Relaxed surfaces of Zn2Si2Cu9 (I-43m)

Miller indices refer to the conventional cell with roughly a = 8.6 Å. A slab's termination, or an adsorbate's site, needn't be the most stable one. Unless it was free, the lattice is the bulk crystal's, which may come from another functional.

A (110) slab (36 Cu, 8 Si and 8 Zn atoms), relaxed in r2SCAN with the first 20 atoms held:
52
Lattice="7.3998 0 0 -2.4666 6.9766 0 0 0 24.8231" pbc="T T F"
Si 0.889 1.257 10.934
Cu 2.341 3.31 10.874
Cu 5.643 1.242 10.961
Cu -0.71 5.735 10.961
Cu 4.807 3.771 11.056
Cu 1.953 5.789 11.056
Cu 3.232 1.009 11.364
Cu -0.126 3.383 11.364
Zn 4.361 6.168 11.711
Zn 1.716 0 13.112
Si 4.732 0 13.112
Zn -0.572 1.617 13.112
Cu 4.42 2.374 13.112
Cu 1.756 2.484 13.112
Si -1.577 4.462 13.112
Cu 3.177 4.493 13.112
Cu 0.765 4.958 13.112
Zn 4.361 6.168 14.513
Cu 3.232 1.009 14.86
Cu -0.126 3.383 14.86
Zn 4.198 3.517 6.769
Zn 1.916 5.13 6.769
Si 3.351 0.92 7.023
Si -0.249 3.466 7.023
Cu 5.688 1.498 7.128
Cu -0.483 5.862 7.128
Cu 0.734 1.039 7.181
Cu 4.205 5.947 7.175
Zn 1.984 2.805 8.23
Cu 5.688 4.452 8.789
Cu 2.301 6.847 8.789
Cu 2.34 0.365 9.147
Cu -0.436 2.328 9.147
Cu 4.216 2.276 9.18
Cu 0.74 4.734 9.18
Si 3.36 4.752 9.291
Cu 4.805 6.796 9.331
Cu 4.778 3.759 15.127
Cu 1.951 5.758 15.127
Cu 5.653 1.289 15.277
Cu 2.351 3.325 15.304
Cu -0.669 5.76 15.277
Si 0.895 1.265 15.358
Cu 4.785 6.768 16.898
Cu 4.155 2.341 17.029
Cu 0.822 4.698 17.029
Si 3.367 4.762 17.041
Cu 2.394 0.285 17.11
Cu -0.529 2.353 17.11
Cu 5.758 4.518 17.223
Cu 2.341 6.935 17.223
Zn 1.824 2.58 17.829

A (110) slab (72 Cu, 16 Si and 16 Zn atoms), relaxed in r2SCAN with the first 34 atoms held:
104
Lattice="7.3998 0 0 -2.4666 13.9531 0 0 0 26.2238" pbc="T T F"
Cu 7.274 0.178 12.275
Si 5.822 2.231 12.335
Cu 2.341 7.155 12.275
Si 0.889 9.207 12.335
Cu 3.177 2.246 12.361
Cu -0.71 4.73 12.361
Cu 5.643 9.223 12.361
Cu 1.756 11.707 12.361
Cu 1.953 4.675 12.456
Cu 4.807 6.694 12.456
Cu 4.42 11.652 12.456
Cu -0.126 13.67 12.456
Cu 4.807 0.105 12.765
Cu 0.765 2.479 12.765
Cu -0.126 7.081 12.765
Cu 3.232 9.456 12.765
Zn 4.361 4.297 13.112
Zn -0.572 11.274 13.112
Cu 6.69 1.004 14.513
Cu 1.953 1.114 14.513
Zn 4.361 1.871 14.513
Si 2.266 3.488 14.513
Zn 6.649 3.488 14.513
Cu 0.765 5.506 14.513
Cu 3.177 5.972 14.513
Si 5.822 6.003 14.513
Cu 1.756 7.981 14.513
Cu 4.42 8.091 14.513
Zn -0.572 8.847 14.513
Zn 1.716 10.465 14.513
Si 4.732 10.465 14.513
Cu 3.232 12.483 14.513
Cu -1.756 12.949 14.513
Si 0.889 12.98 14.513
Zn 6.981 0.56 7.391
Zn 4.357 12.068 8.133
Zn -0.543 13.858 8.149
Zn 1.932 5.373 8.153
Zn 4.21 6.951 8.16
Si 4.685 0.049 8.411
Si 0.847 2.559 8.414
Si -0.237 7.012 8.417
Si 3.334 9.539 8.414
Cu 3.219 2.044 8.51
Cu 5.676 2.456 8.539
Cu -0.473 4.627 8.503
Cu 5.684 8.97 8.524
Cu 1.927 11.572 8.53
Cu 4.213 4.527 8.563
Cu 0.739 9.396 8.555
Cu -0.708 11.431 8.594
Zn 1.984 7.666 9.651
Zn 6.809 0.833 9.982
Cu 2.323 3.62 10.196
Cu 5.699 6.018 10.187
Cu 4.772 10.589 10.204
Cu 0.74 12.957 10.209
Cu 1.766 1.206 10.534
Cu 4.408 1.166 10.549
Cu -0.1 3.216 10.548
Cu -0.439 8.141 10.548
Cu 2.338 10.099 10.549
Cu 3.197 12.679 10.521
Cu 0.749 5.737 10.583
Cu 4.222 8.19 10.576
Si -1.604 12.715 10.629
Cu 4.82 3.663 10.711
Si 3.367 5.722 10.676
Cu -0.127 10.637 10.755
Zn 4.375 4.284 15.945
Zn -0.573 11.269 15.912
Cu 4.824 0.117 16.255
Cu 0.794 2.471 16.266
Cu -0.146 7.048 16.314
Cu 3.216 9.43 16.259
Cu 1.98 4.722 16.501
Cu 4.719 6.697 16.486
Cu 4.409 11.681 16.533
Cu -0.15 13.68 16.533
Cu 5.611 9.201 16.611
Cu 1.776 11.738 16.637
Cu 7.294 0.16 16.71
Cu 3.204 2.189 16.692
Cu -0.65 4.67 16.677
Si 5.856 2.217 16.767
Si 0.886 9.182 16.806
Cu 2.293 7.187 16.856
Cu 4.805 3.676 18.321
Cu -0.122 10.718 18.272
Cu 1.702 1.143 18.446
Cu 0.849 5.728 18.385
Si 3.388 5.664 18.41
Cu 4.142 8.103 18.371
Cu 2.428 10.275 18.418
Cu 3.301 12.754 18.435
Cu 4.437 1.134 18.523
Cu -0.059 3.182 18.529
Cu -0.656 8.197 18.456
Si -1.561 12.693 18.462
Cu 2.35 3.522 18.617
Cu 5.772 5.949 18.553
Cu 4.861 10.478 18.605
Cu 0.841 12.94 18.638
Zn 6.78 0.899 19.265

A (100) slab (54 Cu, 12 Si and 12 Zn atoms), relaxed in r2SCAN:
78
Lattice="8.5445 0 0 0 8.5445 0 0 0 25.8493" pbc="T T F"
Si 2.733 2.733 7.133
Si 5.811 5.811 7.133
Cu 2.489 0.311 7.275
Cu 0.311 2.489 7.275
Zn 5.247 3.297 7.277
Zn 3.297 5.247 7.277
Cu 8.234 6.056 7.275
Cu 6.056 8.234 7.275
Cu 0 0 7.509
Cu 6.901 1.643 8.402
Cu 1.643 6.901 8.402
Cu 4.353 1.284 8.502
Cu 7.26 4.191 8.502
Cu 1.284 4.353 8.502
Cu 4.191 7.26 8.502
Cu 1.655 1.655 9.07
Cu 6.89 6.89 9.07
Zn 3.347 3.347 9.543
Zn 5.198 5.198 9.543
Cu 0 0 9.916
Cu 5.789 0.24 10.22
Si 5.81 2.734 10.206
Cu 8.305 2.755 10.22
Cu 0.24 5.789 10.22
Si 2.734 5.81 10.206
Cu 2.755 8.305 10.22
Cu 4.021 1.616 11.321
Cu 1.616 4.021 11.321
Cu 6.929 4.524 11.321
Cu 4.524 6.929 11.321
Si 1.516 1.516 11.429
Si 7.029 7.029 11.429
Cu 4.272 4.272 11.656
Zn 7.523 1.022 11.908
Zn 1.022 7.523 11.908
Cu 5.837 2.707 12.704
Cu 2.707 5.837 12.704
Cu 3.052 0 12.925
Cu 5.492 0 12.925
Cu 0 3.052 12.925
Cu 0 5.492 12.925
Cu 2.707 2.707 13.145
Cu 5.837 5.837 13.145
Zn 1.022 1.022 13.941
Zn 7.523 7.523 13.941
Cu 4.272 4.272 14.193
Si 7.029 1.516 14.421
Si 1.516 7.029 14.421
Cu 4.524 1.616 14.528
Cu 6.929 4.021 14.528
Cu 1.616 4.524 14.528
Cu 4.021 6.929 14.528
Cu 2.755 0.24 15.63
Si 2.734 2.734 15.644
Cu 0.24 2.755 15.63
Si 5.81 5.81 15.644
Cu 8.305 5.789 15.63
Cu 5.789 8.305 15.63
Cu 0 0 15.933
Zn 5.198 3.347 16.307
Zn 3.347 5.198 16.307
Cu 6.89 1.655 16.78
Cu 1.655 6.89 16.78
Cu 4.191 1.284 17.347
Cu 1.284 4.191 17.347
Cu 7.26 4.353 17.347
Cu 4.353 7.26 17.347
Cu 1.643 1.643 17.448
Cu 6.901 6.901 17.448
Cu 0 0 18.341
Cu 6.056 0.311 18.574
Cu 8.234 2.489 18.574
Zn 3.297 3.297 18.572
Zn 5.247 5.247 18.572
Cu 0.311 6.056 18.574
Cu 2.489 8.234 18.574
Si 5.811 2.733 18.717
Si 2.733 5.811 18.717

A (211) slab (54 Cu, 12 Si and 12 Zn atoms), relaxed in r2SCAN with the first 36 atoms held:
78
Lattice="7.3998 0 0 0 12.0838 0 0 0 25.0658" pbc="T T F"
Si 3.356 0 10.523
Cu 0.71 0 10.553
Cu 3.232 4.294 10.558
Cu 3.232 7.79 10.558
Si 0.889 3.864 10.807
Cu 5.643 3.891 10.791
Si 0.889 8.22 10.807
Cu 5.643 8.193 10.791
Cu 5.699 0 11.019
Zn 6.828 6.042 11.167
Cu 4.223 2.151 11.795
Cu 4.223 9.933 11.795
Cu 6.886 2.056 11.85
Cu 4.42 6.042 11.924
Cu 6.886 10.028 11.85
Cu 1.756 6.042 12.033
Zn 1.895 1.401 12.229
Zn 1.895 10.683 12.229
Cu 2.341 3.804 12.859
Cu 7.274 4.294 12.933
Cu 7.274 7.79 12.933
Cu 2.341 8.28 12.859
Zn 4.182 0 13.037
Si 7.199 0 13.037
Cu 4.807 3.986 13.32
Cu 4.807 8.098 13.32
Cu 5.699 1.748 14.047
Cu 3.177 6.042 14.042
Si 5.822 6.042 14.011
Cu 5.699 10.336 14.047
Cu 0.71 2.151 14.279
Si 3.356 2.178 14.295
Cu 0.71 9.933 14.279
Si 3.356 9.906 14.295
Cu 0.765 6.042 14.508
Zn 1.895 0 14.655
Zn 4.525 0 7.173
Cu 0.768 1.819 7.339
Cu 0.768 10.265 7.339
Si 5.795 2.235 7.356
Si 5.795 9.849 7.356
Cu 3.276 2.047 7.478
Cu 3.276 10.037 7.478
Cu 2.118 0 8.302
Cu 6.698 0 8.423
Cu 1.812 3.803 8.413
Cu 4.473 3.939 8.45
Zn 6.855 4.647 8.434
Zn 6.855 7.437 8.434
Cu 4.473 8.144 8.45
Cu 1.812 8.281 8.413
Zn 1.649 6.042 9.297
Cu 4.776 1.647 9.466
Cu 7.155 2.249 9.452
Si 4.718 6.042 9.498
Cu 7.155 9.834 9.452
Cu 4.776 10.436 9.466
Cu 2.285 1.992 9.861
Cu 2.285 10.091 9.861
Cu 6.905 0 15.314
Cu 6.544 3.918 15.307
Cu 6.544 8.166 15.307
Cu 1.912 3.981 15.392
Cu 1.912 8.103 15.392
Cu 4.32 0 15.46
Zn 4.309 4.623 16.123
Zn 4.309 7.461 16.123
Cu 2.373 1.766 16.392
Cu 4.883 2.201 16.371
Si 2.228 6.042 16.435
Cu 4.883 9.883 16.371
Cu 2.373 10.318 16.392
Cu 7.335 2.024 16.64
Zn 6.79 6.042 16.579
Cu 7.335 10.06 16.64
Si 1.023 0 17.364
Cu 5.902 0 17.436
Cu 3.433 0 17.653

A (310) slab (72 Cu, 16 Si and 16 Zn atoms), relaxed in r2SCAN with the first 40 atoms held:
104
Lattice="8.5445 0 0 -4.2723 13.5101 0 0 0 25.0757" pbc="T T F"
Zn 3.282 10.182 10.595
Cu 1.582 8.325 10.79
Cu 0.218 12.81 10.847
Cu 4.272 7.922 10.886
Si 2.732 12.756 10.874
Cu -0.218 3.703 11.147
Si 5.812 3.676 11.094
Cu -1.582 8.187 11.204
Zn -3.282 12.061 11.221
Cu 6.962 1.644 11.628
Cu 0 6.366 11.663
Cu 1.582 2.058 11.766
Cu -1.23 10.808 11.848
Cu 1.23 10.808 11.848
Cu 5.855 6.048 11.929
Cu 4.272 1.74 12.032
Cu 2.69 6.462 12.067
Cu 4.054 4.403 12.548
Zn 5.263 9.555 12.474
Cu -1.582 13.429 12.491
Si 1.54 4.43 12.602
Cu 0 0.184 12.81
Cu 0.218 8.806 12.848
Si 2.732 8.86 12.822
Cu 1.582 13.291 12.905
Zn 3.282 11.434 13.1
Zn -0.99 4.778 13.297
Cu 5.855 2.921 13.492
Cu 4.49 7.406 13.549
Cu 0 2.518 13.588
Si -1.54 7.352 13.576
Si -2.732 11.782 13.796
Cu -0.218 11.809 13.849
Cu 2.69 2.783 13.906
Zn 0.99 6.657 13.923
Cu -1.582 9.751 14.33
Cu 4.272 0.962 14.365
Cu 3.042 5.404 14.55
Cu 5.502 5.404 14.55
Cu 1.582 10.164 14.468
Zn 0.967 6.629 7.193
Zn -0.978 8.524 7.215
Si -1.564 6.061 7.449
Cu -0.111 10.774 7.631
Cu 4.58 6.002 7.663
Cu -2.523 10.37 7.677
Zn 3.366 2.073 7.769
Si 2.652 4.61 8.088
Cu 1.661 0.148 8.174
Zn 5.471 3.823 8.201
Cu 0.144 4.605 8.267
Si 1.487 9.024 8.29
Cu 0.027 13.226 8.282
Cu 3.885 9.152 8.478
Cu 6.925 0.11 8.63
Cu 2.702 7.039 8.92
Cu 4.334 11.782 8.916
Cu 5.898 7.596 8.971
Cu 1.323 2.656 9.124
Cu 1.664 11.39 9.146
Cu 7.399 2.606 9.187
Cu -0.057 7.203 9.374
Cu -1.588 11.826 9.421
Zn 5.235 1.569 9.581
Cu -1.644 5.342 9.789
Si -2.792 9.808 9.931
Cu -0.189 9.768 9.91
Cu 0.247 0.686 10.123
Cu 4.297 5.554 10.11
Si 2.774 0.79 10.151
Cu 1.63 5.17 10.218
Zn 3.33 3.335 10.366
Cu 1.629 0.634 14.592
Cu 6.911 1.091 14.732
Cu 4.324 9.842 14.753
Zn 0.938 4.242 15.089
Cu 2.737 7.97 15.194
Cu 4.024 12.518 15.182
Cu 0.017 8.333 15.447
Si 1.486 12.546 15.412
Si 7.006 3.471 15.493
Cu 5.791 7.853 15.514
Cu 4.547 3.337 15.611
Zn -0.991 6.079 15.724
Cu 0.364 2.132 16.245
Cu -2.679 11.105 16.246
Si 2.746 1.863 16.323
Cu 0.06 10.679 16.286
Zn -0.914 12.861 16.344
Cu 2.841 10.855 16.511
Cu 4.052 6.321 16.635
Si 1.648 6.342 16.68
Cu 2.61 4.177 16.848
Cu 7.22 0.146 17.032
Cu -3.139 13.484 16.97
Zn 5.027 1.188 17.055
Cu 4.291 8.901 17.078
Cu 5.949 4.846 17.169
Cu 1.627 8.8 17.164
Cu -1.582 9.148 17.222
Cu -0.005 4.52 17.321
Cu 6.922 2.522 17.603
Cu -0.272 7.128 17.767
Si 5.925 7.11 17.85
